Relaxed structures: amorphous Al64Si21Ti15 oxide

A learned potential made each cell by melting and quenching, and DFT then relaxed it at 0 K.

A cell of the glass, with its volume free (Al24O64Si8Ti6), relaxed in r2SCAN+rVV10:
102
Lattice="10.6257 0 0 0 10.6257 0 0 0 10.6257" pbc="T T T"
O 2.647 4.197 0.431
O 0.202 4.38 0.36
Al 5.109 7.707 0.652
O 6.026 9.2 0.749
Ti 7.352 4.964 0.775
O 9.075 6.277 0.796
O 1.864 1.109 0.871
O 1.03 6.572 0.881
O 10.012 1.255 1.002
Ti 8.381 2.121 1.015
Al 2.931 2.507 0.99
Al 1.869 8.109 1.079
O 5.94 4.02 1.198
O 6.334 6.548 1.273
O 7.23 0.955 1.71
Si 1.353 4.714 1.653
O 3.546 7.67 1.652
O 0.745 9.411 1.695
O 8.386 3.704 2.016
Ti 6.86 9.797 2.149
Al 0.688 1.536 2.203
O 1.456 3.141 2.295
O 8.623 9.226 2.298
O 3.855 2.738 2.513
Al 9.572 6.442 2.516
Al 5.239 3.75 2.786
O 10.545 5.018 2.792
O 2.364 5.403 2.771
Si 10.161 9.154 2.788
Al 3.549 6.552 3.113
Al 6.38 6.626 3.212
O 10.529 7.666 3.223
O 5.936 8.326 3.24
O 4.988 5.48 3.266
O 8.054 6.119 3.329
O 1.859 1.048 3.491
O 9.998 2.154 3.53
Al 9.448 3.843 3.47
O 5.737 0.063 3.647
Al 2.542 2.709 3.834
O 6.301 2.816 3.831
O 10.455 10.21 4.012
Si 6.457 1.339 4.375
O 3.618 7.765 4.436
Al 4.887 9.19 4.445
O 7.972 0.888 4.724
Al 1.759 10.43 4.681
Ti 9.722 1.08 4.991
O 8.835 4.359 5.032
O 3.732 2.4 5.133
O 1.419 3.393 5.074
O 3.611 10.401 5.131
O 6.437 6.411 5.186
Al 8.222 6.055 5.253
O 1.438 8.826 5.303
O 9.108 7.493 5.462
Si 4.146 1.127 5.953
O 5.844 1.187 5.97
Al 0.004 7.956 5.992
O 5.594 8.781 6.016
O 1.129 0.718 6.102
Al 2.675 7.741 6.081
Si 5.585 7.22 6.305
O 9.75 2.22 6.385
O 1.221 6.724 6.518
Ti 1.095 2.781 6.691
O 4.051 6.705 6.716
Al 8.987 3.874 6.771
O 8.303 5.578 7.091
O 10.398 9.149 7.307
Al 7.05 1.344 7.429
O 0.021 4.259 7.36
Al 1.261 10.1 7.424
O 3.739 1.024 7.491
O 7.52 3.085 7.478
O 2.672 8.935 7.534
O 8.047 0.025 7.696
O 6.108 6.7 7.783
O 2.302 3.188 7.918
Al 1.013 5.642 7.895
Si 7.668 6.433 8.319
Al 4.334 6.121 8.449
Al 8.989 9.392 8.417
O 5.872 1.78 8.717
O 2.614 5.596 8.685
O 8.217 7.85 8.681
O 1.234 0.501 8.824
Al 6.523 3.563 8.948
O 4.896 4.449 8.873
Si 4.381 1.144 8.999
O 10.494 6.308 9.053
Al 3.38 8.943 9.156
Al 3.138 3.938 9.309
O 7.333 5.305 9.477
O 4.377 7.504 9.639
O 4.36 10.297 9.562
O 9.756 9.824 9.936
O 3.735 2.265 9.986
O 7.706 3.037 10.238
O 1.988 8.978 10.214
Ti 0.672 10.562 10.418
Si 10.447 5.897 10.573

A cell of the glass, with its volume free (Al24O62Si8Ti5), relaxed in r2SCAN+rVV10:
99
Lattice="10.4601 0 0 0 10.4601 0 0 0 10.4601" pbc="T T T"
O 8.627 0.365 0.031
Al 4.814 6.547 0.103
O 0.654 7.517 0.178
O 0.98 4.739 0.307
O 0.021 2.399 0.443
O 3.723 5.252 0.559
Ti 2.041 6.307 0.559
Al 6.973 3.296 0.661
O 8.179 7.687 0.841
O 0.623 10.316 0.817
Si 9.879 0.918 0.863
Al 4.311 3.747 1.136
Si 6.719 8.186 1.137
O 8.456 4.277 1.191
Ti 5.123 0.444 1.272
O 3.98 9.291 1.323
O 6.646 1.647 1.39
Al 1.175 3.351 1.404
O 5.749 6.916 1.715
O 2.858 2.978 1.764
O 6.643 9.624 1.949
O 5.767 4.165 2.069
O 2.55 6.911 2.168
O 9.236 1.171 2.377
Al 7.554 0.681 2.563
O 4.307 1.114 2.633
O 10.267 6.336 2.629
Al 3.509 8.357 2.734
Ti 9.092 4.977 2.795
O 1.172 1.384 3.041
O 0.448 3.789 2.968
Al 6.087 5.603 2.977
Al 2.909 1.92 3.357
O 7.696 5.867 3.489
Al 1.138 7.084 3.504
O 1.999 8.748 3.506
Al 10.114 2.257 3.772
O 8.561 3.285 3.848
O 10.095 9.422 3.876
Al 1.232 10.249 3.875
O 4.682 8.238 4.032
O 7.257 1.092 4.219
O 2.065 5.74 4.311
O 4.951 5.75 4.382
O 3.163 3.314 4.459
O 2.62 0.729 4.749
Al 1.54 4.107 4.72
Si 7.438 2.595 4.849
O 6.042 3.334 4.791
O 9.753 0.968 5.215
Al 4.592 4.112 5.168
O 0.533 7.218 5.246
Si 4.759 7.181 5.227
Si 9.296 9.865 5.185
O 0.247 3.096 5.299
O 7.816 9.134 5.307
Al 1.948 6.3 6.031
O 3.454 7.232 6.225
O 6.072 7.339 6.264
Si 2.604 0.658 6.395
O 8.112 2.678 6.365
O 1.83 4.646 6.518
Si 7.594 8.002 6.45
O 2.072 9.613 6.469
O 8.853 6.971 6.631
Si 10.33 7.71 6.63
O 9.945 9.276 6.582
Al 10.03 2.105 6.698
O 4.545 4.719 6.779
O 1.526 1.74 7.048
O 4.017 0.894 7.082
O 1.203 7.28 7.54
Al 2.688 8.493 7.608
Al 1.732 3.402 7.743
O 9.173 1.085 7.924
O 5.817 2.678 7.887
Al 7.592 2.136 8.026
O 7.339 8.541 7.975
O 10.455 3.438 8.187
O 4.375 8.716 8.201
Al 5.156 1.057 8.358
Ti 4.806 4.144 8.447
Al 5.805 7.731 8.392
O 6.827 0.528 8.467
O 3.128 3.55 8.766
Al 8.43 10.181 8.822
O 5.523 6.042 9.003
O 2.191 9.431 9.125
O 9.639 8.824 9.159
O 9.25 5.757 9.397
O 7.982 3.141 9.505
Ti 9.63 4.063 9.752
O 4.501 0.457 9.944
Al 3.79 9.186 9.926
Al 0.73 9.187 9.989
Al 9.402 7.313 10.135
O 3.306 7.4 10.108
O 5.815 8.281 10.203
O 5.378 3.326 10.268

A cell of the glass, with its volume free (Al24O64Si8Ti6), relaxed in r2SCAN+rVV10:
102
Lattice="10.4658 0 0 0 10.4658 0 0 0 10.4658" pbc="T T T"
Si 9.766 6.186 0.041
Al 3.298 2.312 0.104
Ti 2.325 4.886 0.117
Al 6.337 9.381 0.113
Al 9.281 1.796 0.378
O 10.272 7.728 0.435
O 7.663 2.728 0.52
O 4.967 10.355 0.574
Al 7.307 4.562 0.682
O 3.856 5.856 0.694
O 8.914 0.061 0.791
O 2.726 8.392 0.919
Al 1.301 0.261 1.026
O 8.659 5.577 1.014
O 0.345 1.759 1.319
O 2.891 0.922 1.383
O 2.725 3.45 1.396
Al 1.182 7.953 1.579
O 6.008 4.531 1.775
O 6.715 9.162 1.887
Si 4.322 0.323 1.954
Si 4.743 5.478 2.07
O 1.262 6.344 2.232
O 0.962 9.563 2.285
Al 8.186 9.939 2.304
O 5.302 6.929 2.453
O 4.903 1.734 2.692
Al 0.542 2.278 3.037
O 9.881 3.573 2.995
O 9.207 8.817 3.116
O 4.257 9.66 3.089
Al 3.588 3.079 3.191
O 3.875 4.794 3.208
O 7.607 0.799 3.316
Ti 5.713 8.361 3.346
Si 1.578 6.489 3.838
O 2.147 2.144 3.926
Al 0.228 9.444 3.948
O 10.212 0.968 3.992
Al 6.241 1.992 3.995
O 2.85 7.435 3.956
Si 9.046 3.964 4.312
O 8.694 5.54 4.324
O 7.232 7.904 4.272
O 0.356 7.544 4.362
O 7.744 2.967 4.475
Ti 8.855 7.337 4.503
O 1.542 5.1 4.613
O 4.782 2.924 4.749
O 1.708 9.75 4.861
Ti 8.594 0.886 4.961
Al 3.291 8.779 4.971
O 5.06 8.36 5.088
Al 2.245 0.882 5.294
O 6.418 0.852 5.415
O 3.841 0.122 5.531
O 9.348 9.712 5.482
O 10.043 3.589 5.596
Al 1.207 4.395 6.16
Si 4.501 3.291 6.322
Si 5.174 0.469 6.416
O 2.877 3.558 6.543
O 9.024 7.351 6.457
O 8.68 1.549 6.73
O 3.364 7.788 6.678
Al 5.212 8.024 6.816
O 5.449 4.414 6.903
O 1.746 1.077 6.987
O 0.799 5.946 7.046
Al 9.699 8.89 6.987
O 4.675 1.863 7.16
Al 9.524 2.999 7.405
O 8.514 4.509 7.441
Al 9.514 5.976 7.427
O 5.583 9.711 7.359
O 6.371 6.98 7.585
Al 1.964 7.212 7.568
O 0.878 8.661 7.589
O 0.7 3.466 7.706
Al 2.17 2.587 8.018
Al 6.794 4.432 7.985
Al 8.193 0.884 8.318
O 9.054 9.789 8.335
O 6.923 2.69 8.48
Ti 1.812 10.189 8.496
O 3.156 9.194 8.902
O 9.129 6.537 9.029
O 9.408 1.974 9.093
O 2.512 6.56 9.14
Al 6.932 7.057 9.23
O 2.873 3.718 9.332
O 2.354 1.375 9.366
O 6.936 0.522 9.602
O 6.771 5.256 9.579
Si 6.459 2.078 9.911
O 5.462 7.89 9.979
O 0.666 9.985 10.01
Ti 3.633 7.694 10.088
O 7.786 8.416 10.052
Al 9.415 9.186 10.063
O 0.527 5.141 10.345
O 5.021 2.459 10.384

A cell of the glass, with its volume free (Al24O62Si8Ti5), relaxed in r2SCAN+rVV10:
99
Lattice="10.4476 0 0 0 10.4476 0 0 0 10.4476" pbc="T T T"
O 8.513 4.976 0.253
O 4.267 7.004 0.509
O 8.515 9.632 0.482
Al 4.766 5.189 0.648
Ti 2.966 8.494 0.723
Ti 9.252 1.148 0.948
O 7.738 2.172 0.851
O 2.74 2.526 0.892
O 5.839 3.789 0.902
O 5.132 1.065 0.969
Al 1.759 4.162 1.078
O 0.768 5.779 1.231
Al 7.621 3.945 1.281
O 2.767 10.232 1.382
Al 5.69 7.741 1.587
O 3.383 4.902 1.831
Al 3.577 1.299 1.931
O 9.251 7.598 1.907
O 10.224 2.147 1.969
Si 8.468 8.956 1.998
O 6.029 6.109 2.129
O 1.623 8.248 2.178
Al 0.383 7.041 2.39
O 4.48 8.688 2.428
O 6.934 8.846 2.555
O 9.192 10.26 2.678
O 1.464 3.805 2.81
O 7.773 4.284 2.962
Al 2.066 9.728 3.057
O 1.911 1.029 3.299
Si 2.957 4.357 3.314
Al 0.706 2.331 3.526
Si 6.78 5.467 3.456
O 4.559 0.619 3.575
O 3.777 2.943 3.593
Al 5.554 9.528 3.631
O 0.119 6.994 4.145
Al 8.941 0.327 4.35
O 7.677 6.518 4.283
O 5.671 4.887 4.47
O 2.723 5.405 4.465
O 9.683 1.926 4.594
O 7.185 0.349 4.662
Si 4.205 1.782 4.664
O 1.883 9.153 4.742
Al 9.191 6.244 4.992
O 1.373 3.168 5.147
O 5.223 8.735 5.138
O 9.75 9.534 5.277
O 10.039 4.797 5.491
Al 0.526 8.09 5.541
O 5.415 2.355 5.552
Al 1.516 5.084 5.714
O 3.187 1.237 5.817
Al 6.123 3.939 5.809
Al 9.438 3.172 5.917
O 7.677 3.151 6.13
Al 2.271 10.139 6.147
Ti 6.95 1.149 6.303
O 9.372 7.253 6.44
O 1.514 6.739 6.484
O 0.955 0.8 6.612
Ti 1.814 2.465 6.742
Si 5.062 9.02 6.7
O 5.63 0.099 6.937
Al 9.99 10.225 6.907
O 2.609 4.271 7.008
O 8.524 0.69 7.052
O 3.393 9.11 7.081
O 0.804 8.977 7.229
O 5.497 4.646 7.332
O 10.426 2.988 7.402
O 5.758 8.057 7.766
O 7.839 5.755 7.892
Al 3.844 5.009 8.018
Si 8.951 6.953 7.982
Ti 2.106 7.765 8.001
O 3.613 6.716 8.29
O 2.056 2.121 8.648
Si 6.691 4.83 8.575
O 8.435 8.424 8.563
O 10.184 6.453 8.893
O 6.979 3.328 9.011
Al 0.371 2.552 9.07
O 4.759 1.825 9.156
Al 5.048 7.487 9.288
O 6.716 0.058 9.384
O 5.795 5.769 9.561
Al 3.326 2.643 9.699
O 3.646 4.376 9.671
Si 7.521 9.155 9.69
Al 5.023 0.201 9.848
O 9.986 1.215 9.759
O 1.831 8.073 9.786
O 4.187 9.156 9.766
O 0.669 3.935 10.095
Al 6.173 2.351 10.326
Al 10.106 5.419 10.316
O 6.505 8.098 10.424

A cell of the glass, with its volume free (Al24O62Si7Ti6), relaxed in r2SCAN+rVV10:
99
Lattice="10.4619 0 0 0 10.4619 0 0 0 10.4619" pbc="T T T"
O 5.222 7.743 0.18
O 3.715 5.323 0.418
O 9.421 3.718 0.518
O 10.419 0.871 0.745
O 2.467 7.257 0.831
Al 1.14 8.417 0.915
O 6.748 9.443 0.956
Al 7.916 4.773 1.113
O 6.73 6.187 1.325
O 1.385 4.887 1.496
O 5.89 1.384 1.559
Si 2.696 5.79 1.624
Al 10.363 4.233 1.945
O 1.977 9.546 1.903
Si 6.836 0.233 2.042
O 10.288 8.024 1.988
Ti 6.247 7.856 2.09
Si 9.878 1.236 2.197
O 7.194 3.641 2.188
O 9.141 5.487 2.225
O 8.376 0.703 2.301
O 10.059 2.745 2.847
O 3.299 5.824 3.103
O 4.785 3.098 3.181
Ti 9.468 7.053 3.15
O 7.75 7.927 3.23
O 0.523 0.677 3.344
O 4.999 7.766 3.348
O 6.238 10.013 3.372
Si 1.873 10.101 3.353
Si 6.268 3.725 3.47
O 3.31 0.357 3.705
O 2.044 3.022 3.755
O 5.996 5.177 4.125
Ti 3.601 2.288 4.229
O 0.28 6.11 4.185
Al 4.608 6.228 4.185
Al 0.651 2.212 4.428
O 6.915 2.805 4.717
O 1.475 9.332 4.737
Al 5.007 9.987 4.652
Al 7.818 8.906 4.812
O 8.537 10.456 4.932
O 9.251 7.797 5.136
O 4.959 1.135 5.332
Al 8.122 1.583 5.315
O 9.641 2.536 5.439
Si 10.28 6.628 5.649
O 6.254 8.873 5.672
O 1.763 1.55 5.764
O 3.987 3.283 5.863
O 3.822 9.264 5.862
O 4.656 6.512 6.045
Al 5.712 2.489 6.154
Ti 2.24 10.209 6.17
O 9.35 5.468 6.366
Al 9.847 3.805 6.622
O 1.137 3.976 6.716
O 1.093 6.808 6.662
Al 4.956 8.205 6.689
O 7.185 1.488 6.831
Al 2.591 2.886 6.967
Al 5.576 5.5 7.204
O 6.088 3.81 7.334
O 7.125 6.327 7.402
O 1.337 9.593 7.549
O 3.228 1.372 7.767
Al 1.643 5.401 7.849
O 9.588 7.754 7.863
O 8.846 3.484 8.075
Al 0.938 7.985 8.177
Al 7.714 0.68 8.283
O 2.982 4.213 8.262
Ti 8.669 6.152 8.27
O 4.65 8.383 8.4
O 9.356 0.085 8.615
O 2.288 6.896 8.719
O 7.164 9.534 8.705
Al 7.116 3.492 8.811
O 0.094 5.262 8.832
O 5.044 5.845 8.905
O 0.672 2.262 9.025
Al 8.847 8.829 9.104
Si 3.423 1.015 9.332
Al 10.1 3.643 9.395
Ti 0.515 0.543 9.503
O 7.2 1.822 9.484
O 4.913 0.361 9.649
Al 5.697 9.214 9.648
Al 4.056 4.103 9.682
O 7.654 5.023 9.698
Al 3.757 7.004 9.732
O 7.998 7.373 9.71
O 0.265 8.738 9.838
O 2.272 0.038 9.852
O 5.71 3.608 9.968
Al 6.449 6.428 10.02
O 3.674 2.369 10.205
Al 5.613 1.918 10.444

A cell of the glass, with its volume free (Al24O64Si8Ti6), relaxed in r2SCAN+rVV10:
102
Lattice="10.4391 0 0 0 10.4391 0 0 0 10.4391" pbc="T T T"
O 0.036 7.639 0.013
Ti 4.014 3.995 0.447
Al 1.932 7.669 0.459
Al 7.084 7.804 0.581
O 0.732 2.475 0.699
O 3.759 7.724 0.776
Al 4.684 1.1 0.872
O 7.631 1.373 0.893
O 10.032 4.902 0.938
Al 9.995 9.017 1.033
O 5.313 2.767 1.076
O 8.214 9.1 1.124
O 2.982 0.898 1.152
Ti 1.244 0.899 1.359
O 8.143 6.526 1.542
O 7.706 3.815 1.586
Al 1.307 4.901 1.772
O 1.336 9.016 1.793
O 2.904 4.122 1.878
Si 8.707 5.06 1.917
O 5.62 0.169 2.071
O 6.22 7.807 2.145
Ti 7.642 0.281 2.221
O 1.467 6.613 2.242
Al 4.543 8.191 2.309
O 9.635 0.504 2.514
O 5.292 4.796 2.816
O 9.762 8.088 2.839
Ti 6.092 3.145 2.91
Al 7.976 7.703 2.954
Si 0.916 7.923 3.025
O 1.382 1.391 3.258
O 0.973 4.019 3.357
O 9.106 5.093 3.445
O 4.388 2.221 3.478
O 3.963 7.003 3.516
O 3.884 9.412 3.471
O 7.189 1.593 3.579
Al 4.839 0.459 3.66
Si 10.329 1.085 3.896
Ti 2.508 2.987 3.855
O 7.548 9.266 3.852
Si 4.458 5.543 3.995
O 9.584 2.461 4.489
O 1.541 8.15 4.454
O 6.901 3.742 4.602
Al 10.106 4.261 4.601
O 3.185 4.704 4.591
O 7.707 6.899 4.59
Al 3.276 8.293 4.772
O 10.307 0.03 5.052
Al 7.86 2.333 5.112
O 5.428 0.423 5.252
O 5.431 5.657 5.266
Si 7.301 8.415 5.25
O 2.082 2.491 5.481
Al 7.237 5.329 5.5
O 5.768 8.215 5.662
O 0.686 5.08 5.871
O 3.348 6.907 6.009
O 8.801 4.526 6.073
Al 2.409 5.366 6.164
O 3.376 9.379 6.248
O 8.411 8.74 6.353
Al 9.931 9.546 6.429
Si 4.587 0.051 6.562
Al 5.191 6.87 6.644
O 7.969 1.742 6.73
O 3.964 1.365 7.188
Al 2.622 2.378 7.218
O 6.717 5.986 7.173
O 2.952 4.145 7.343
Al 10.017 5 7.297
O 0.931 8.977 7.27
Ti 2.555 8.047 7.649
O 5.578 9.794 7.617
O 9.745 0.162 7.858
O 1.815 6.352 7.854
Si 8.518 1.184 8.127
O 4.382 7.472 8.148
O 1.439 1.499 8.348
O 0.558 4.239 8.649
O 9.118 5.872 8.615
Al 7.316 5.494 8.74
Al 0.913 10.149 8.731
Al 2.486 4.949 8.918
O 7.468 0.352 8.997
Si 5.984 10.164 9.104
O 9.148 2.295 9.219
O 7.05 3.892 9.275
O 2.222 8.793 9.343
Al 0.519 2.621 9.406
O 4.99 0.8 9.692
O 2.853 3.319 9.762
O 4.135 5.474 9.759
Al 4.838 7.167 9.812
Al 10.378 5.952 9.91
O 6.547 6.535 9.921
O 5.943 8.824 10.034
Al 7.749 2.869 10.43
O 1.695 5.797 10.38
O 0.254 10.355 10.409
